Relaxed surfaces of AlScO3 (C2/m)

Miller indices refer to the conventional cell with roughly a = 12.4 Å, b = 3.1 Å, c = 5.7 Å, beta = 102.5°. A slab's termination, or an adsorbate's site, needn't be the most stable one. Unless it was free, the lattice is the bulk crystal's, which may come from another functional.

A (11-2) slab (20 Al, 60 O and 20 Sc atoms), relaxed in r2SCAN:
100
Lattice="8.9817 0 0 -3.4181 11.7384 0 0 0 25.5858" pbc="T T F"
O 4.535 4.563 8.221
O 1.854 6.722 8.393
O 7.176 3.804 8.494
O 1.552 4.147 8.467
Al 3.385 5.815 8.532
Sc 5.892 8.639 8.516
O 4.271 9.919 8.523
O 7.675 1.148 8.616
Sc 3.172 2.772 8.636
O 6.954 6.747 8.613
O 1.658 1.5 8.669
O 4.817 1.67 8.67
Sc 0.093 2.713 8.686
O 4.319 7.24 8.738
O -1.553 9.67 8.687
O 1.289 10.073 8.653
Sc 2.605 8.741 8.75
Al 6.14 5.198 8.905
Al 6.399 2.306 8.963
Al 1.231 5.528 9.519
Al 4.246 11.357 9.532
Al -0.136 9.971 9.585
O 2.912 5.34 10.386
Sc -1.435 7.127 10.531
Sc 4.754 0.977 10.644
O -0.026 5.642 10.642
O 5.708 11.23 10.573
Sc 1.496 1.017 10.71
O 6.272 2.436 10.738
O 0.094 2.535 10.68
O 3.122 2.508 10.657
O 5.856 5.602 10.666
O 2.799 8.405 10.738
O 5.865 8.427 10.674
O 0.052 8.549 10.721
O -0.269 11.375 10.748
O 2.915 11.454 10.729
Sc 4.304 7.115 10.888
Al 3.085 3.972 11.653
Al 5.904 9.878 11.686
Al 7.684 2.53 11.772
Al 1.438 8.46 11.812
O 4.49 3.727 12.705
Sc 0.208 5.442 12.674
O -1.503 6.758 12.673
O 1.576 0.721 12.808
O 4.698 0.886 12.77
O 7.615 3.979 12.815
O 1.755 4.144 12.777
Sc 5.876 5.27 12.795
O 4.355 6.64 12.809
O 1.586 7.002 12.829
O -1.673 9.601 12.757
O 4.54 9.963 12.776
Sc 3.019 11.333 12.791
O 7.823 1.138 12.881
O 1.416 9.845 12.913
Sc -0.295 11.161 12.912
Al 4.628 2.334 13.814
Al -1.525 8.143 13.774
Al 0.246 0.893 13.933
Al 2.991 6.725 13.899
Sc 4.591 9.488 14.698
O 6.041 2.429 14.848
O 0.182 5.228 14.838
O 6.096 8.198 14.848
O 3.237 2.329 14.905
O 0.209 2.357 14.928
Sc 1.835 3.848 14.876
Sc 7.559 3.888 14.942
O 5.979 5.149 14.857
O -0.139 8.054 14.865
O 3.029 8.176 14.912
O -0.061 10.961 14.944
O 3.038 11.001 14.919
O 3.187 5.373 15.013
Sc 1.349 9.476 15.054
O -2.999 11.264 15.2
Al 0.049 6.632 16
Al 4.649 5.246 16.054
Al -1.318 11.075 16.067
Al 5.914 2.559 16.623
Al 2.755 11.406 16.68
Sc 6.29 7.862 16.835
O 4.576 9.363 16.847
Sc 3.238 2.152 16.899
O 7.496 3.195 16.916
O 1.673 3.365 16.916
O -1.376 6.53 16.933
O 1.466 6.933 16.898
Sc 0.159 2.092 16.95
O 4.637 3.717 16.969
O 1.941 9.856 16.973
O 1.779 0.718 17.119
O 5.136 1.061 17.091
O 4.624 6.684 17.063
Sc 3.003 7.964 17.069
Al 5.509 10.788 17.054
O -1.94 9.881 17.193
O 7.778 0.302 17.365

A (20-1) slab (6 Al, 18 O and 6 Sc atoms), relaxed in r2SCAN:
30
Lattice="3.1132 0 0 1.5566 7.6723 0 0 0 27.9447" pbc="T T F"
O 3.113 5.089 7.645
Al 1.557 4.467 8.15
O 3.113 0.035 8.285
O 1.557 2.765 8.432
Sc 3.113 6.76 9.035
Sc 3.113 1.781 9.287
O 1.557 5.396 9.823
O 1.557 0.717 10.424
O 3.113 3.354 10.745
Al 1.557 4.119 11.081
Al 1.557 0.688 12.184
O 3.113 1.42 12.7
O 1.557 4.189 12.868
O 3.113 6.747 12.887
Sc 3.113 3.117 13.946
Sc 1.557 6.027 13.999
O 1.557 2.397 15.057
O 3.113 4.955 15.077
O 3.113 0.051 15.245
Al 1.557 0.784 15.761
Al 3.113 5.025 16.864
O 1.557 5.79 17.199
O 1.557 0.754 17.521
O 3.113 3.748 18.122
Sc 1.557 7.363 18.658
Sc 1.557 2.384 18.909
O 3.113 6.379 19.513
O 3.113 1.436 19.66
Al 3.113 4.676 19.795
O 1.557 4.055 20.3

A (111) slab (8 Al, 24 O and 8 Sc atoms), relaxed in r2SCAN:
40
Lattice="6.4951 0 0 0.4099 6.6062 0 0 0 24.1313" pbc="T T F"
O 3.992 1.774 7.53
O 1.9 3.904 7.509
O 6.144 6.093 7.572
Sc 1.444 5.866 8.086
Al 0.812 2.828 8.248
Sc 3.893 3.539 8.186
Al 4.449 0.332 8.372
O 3.592 5.699 8.735
O 1.082 1.244 8.772
O 5.924 3.592 8.957
O 4.874 0.934 10.066
O 3.203 3.24 10.073
O 1.113 5.423 10.125
Al 6.343 4.243 10.567
Sc 0.356 0.89 10.693
Sc 3.163 5.182 10.776
Al 3.662 1.818 11.005
O 2.409 0.615 11.402
O 0.3 2.793 11.444
O 5.135 5.104 11.52
O 4.125 2.463 12.611
O 6.441 0.345 12.729
O 2.465 4.774 12.687
Al 5.598 5.749 13.126
Sc 1.998 0.071 13.438
Sc 6.096 2.385 13.355
Al 2.916 3.324 13.564
O 1.651 2.144 14.006
O 3.975 0.027 14.065
O 6.057 4.327 14.058
O 3.335 3.975 15.175
O 5.668 1.868 15.396
O 1.682 6.323 15.359
Al 4.401 0.629 15.759
Sc 5.367 4.028 15.945
Al 1.952 4.739 15.883
Sc 1.321 1.701 16.045
O 3.116 1.475 16.559
O 0.865 3.663 16.622
O 5.268 5.793 16.601

A (110) slab (8 Al, 24 O and 8 Sc atoms), relaxed in r2SCAN:
40
Lattice="5.841 0 0 -1.2855 6.3666 0 0 0 26.872" pbc="T T F"
O 1.534 6.002 8.003
Sc 1.665 1.413 8.108
O 1.773 3.338 8.418
O 4.817 4.06 8.352
Al 0.579 4.606 8.731
O 0.041 0.82 8.997
Al 4.199 0.171 9.159
O 3.042 1.443 9.612
Sc 3.522 3.496 9.683
O 0.39 5.087 10.472
O 3.095 5.39 10.475
Sc 1.377 0.728 11.007
O 4.546 3.035 11.414
O 1.615 2.749 11.475
Al 0.244 3.823 11.713
Al 3.074 5.881 12.191
O 0.066 0.322 12.429
O 2.895 0.509 12.434
Sc 3.182 2.616 12.849
O 0.241 4.305 13.433
O 3.029 4.622 13.439
Sc 0.088 6.311 14.023
O 1.661 2.052 14.437
O 4.49 2.239 14.443
Al 0.196 3.046 14.681
Al 3.027 5.104 15.159
O 1.655 6.178 15.397
O 4.566 5.893 15.458
Sc 3.179 1.833 15.865
O 0.176 3.538 16.397
O 2.88 3.84 16.4
Sc -0.252 5.431 17.189
O 1.513 1.118 17.26
Al 0.357 2.389 17.713
O 4.515 1.741 17.875
Al 2.691 4.321 18.141
O 4.294 4.867 18.52
O 1.497 5.589 18.454
Sc 2.891 1.147 18.764
O 1.736 2.925 18.869

A (11-3) slab (14 Al, 42 O and 14 Sc atoms), relaxed in r2SCAN:
70
Lattice="6.4951 0 0 -3.1007 10.4798 0 0 0 27.3717" pbc="T T F"
O -1.085 9.782 8.109
O 2.842 8.348 8.4
Sc -1.548 7.966 8.45
O 4.132 5.942 8.829
O 0.336 7.049 8.838
O 1.797 4.899 8.984
Al 2.355 6.642 9.035
Sc -0.312 5.105 9.253
Al 2.382 9.685 9.435
O 5.044 3.407 9.496
Al 3.274 3.997 9.607
Sc 2.067 0.248 9.75
O -0.138 0.69 9.793
O 2.65 2.222 9.781
O 0.876 9.726 10.3
O -1.632 8.472 10.476
Al 5.724 2.192 10.631
O 2.311 7.33 10.717
Sc 0.273 7.66 10.905
O -0.336 5.74 11.117
O 3.201 4.326 11.383
O 0.509 3.132 11.506
Al 3.609 8.02 11.676
Sc 2.503 2.456 11.797
O 4.633 1.713 11.968
O 2.153 0.424 12.064
O 3.082 9.605 12.328
Al 0.164 4.655 12.377
Sc 1.046 10.195 12.429
O 0.464 8.258 12.807
O 4.01 6.964 13
Sc 3.397 5.032 13.233
Al 0.89 0.059 13.257
O 1.338 5.601 13.361
O -1.09 4.25 13.558
O 2.918 3 13.814
O 0.49 1.649 14.011
Sc 4.926 2.218 14.138
Al 0.938 7.191 14.115
O 4.314 0.286 14.372
O -1.736 9.472 14.564
Sc 4.176 7.536 14.942
Al 1.665 2.595 14.995
O 2.141 8.125 15.044
O -0.324 6.827 15.308
O 3.691 5.538 15.404
Sc -0.674 4.795 15.574
Al 1.614 9.71 15.696
O 1.32 4.118 15.865
O 5.122 2.924 15.988
O 2.164 1.51 16.255
Sc -1.545 10.07 16.467
Al 2.6 5.058 16.741
O 2.912 10.4 16.655
O 0.36 9.259 16.896
O -2.148 8.004 17.071
O -0.821 5.029 17.59
O 1.966 6.56 17.579
Sc -0.239 7.002 17.622
Al 5.049 3.254 17.765
O 3.279 3.843 17.876
Al 2.84 8.045 17.937
Sc 2.14 2.145 18.118
Al 5.968 0.608 18.337
O 0.032 2.352 18.388
O 1.493 0.202 18.533
O 4.192 1.309 18.543
Sc 0.275 9.764 18.921
O 2.38 9.382 18.972
O -0.188 7.949 19.263

A (11-1) slab (8 Al, 24 O and 8 Sc atoms), relaxed in r2SCAN:
40
Lattice="6.4951 0 0 1.9022 6.3397 0 0 0 25.4375" pbc="T T F"
O 4.776 0.551 7.368
O 0.734 2.426 8.002
Sc 5.311 2.27 8.166
O 3.419 3.21 8.437
Al 6.9 5.57 8.353
O 5.699 4.487 8.905
Al 2.054 2.284 9.088
Sc 3.717 5.04 9.185
O 1.763 5.735 9.428
O 2.431 0.641 9.718
O 5.408 1.898 10.207
O 1.646 3.202 10.641
Al 5.934 0.374 10.881
Sc 6.131 3.667 10.897
O 4.075 4.534 11.121
O 6.566 5.716 11.629
Sc 2.695 0.245 11.722
Al 2.822 3.538 11.914
O 0.661 0.716 12.112
O 3.308 1.983 12.556
O 6.172 3.237 12.882
O 2.323 4.504 13.325
Al 6.657 1.681 13.523
Sc 6.784 4.975 13.716
O 4.815 5.844 13.808
O 5.404 0.685 14.317
Sc 3.349 1.553 14.541
Al 3.546 4.846 14.556
O 1.339 2.018 14.797
O 4.072 3.322 15.23
O 7.049 4.579 15.72
O 3.124 5.824 16.009
Sc 5.763 0.18 16.253
Al 0.931 2.936 16.35
O 3.78 0.733 16.532
O 6.061 2.01 17.001
Al 4.482 5.99 17.084
Sc 4.169 2.949 17.272
O 2.25 2.793 17.436
O 4.703 4.669 18.069
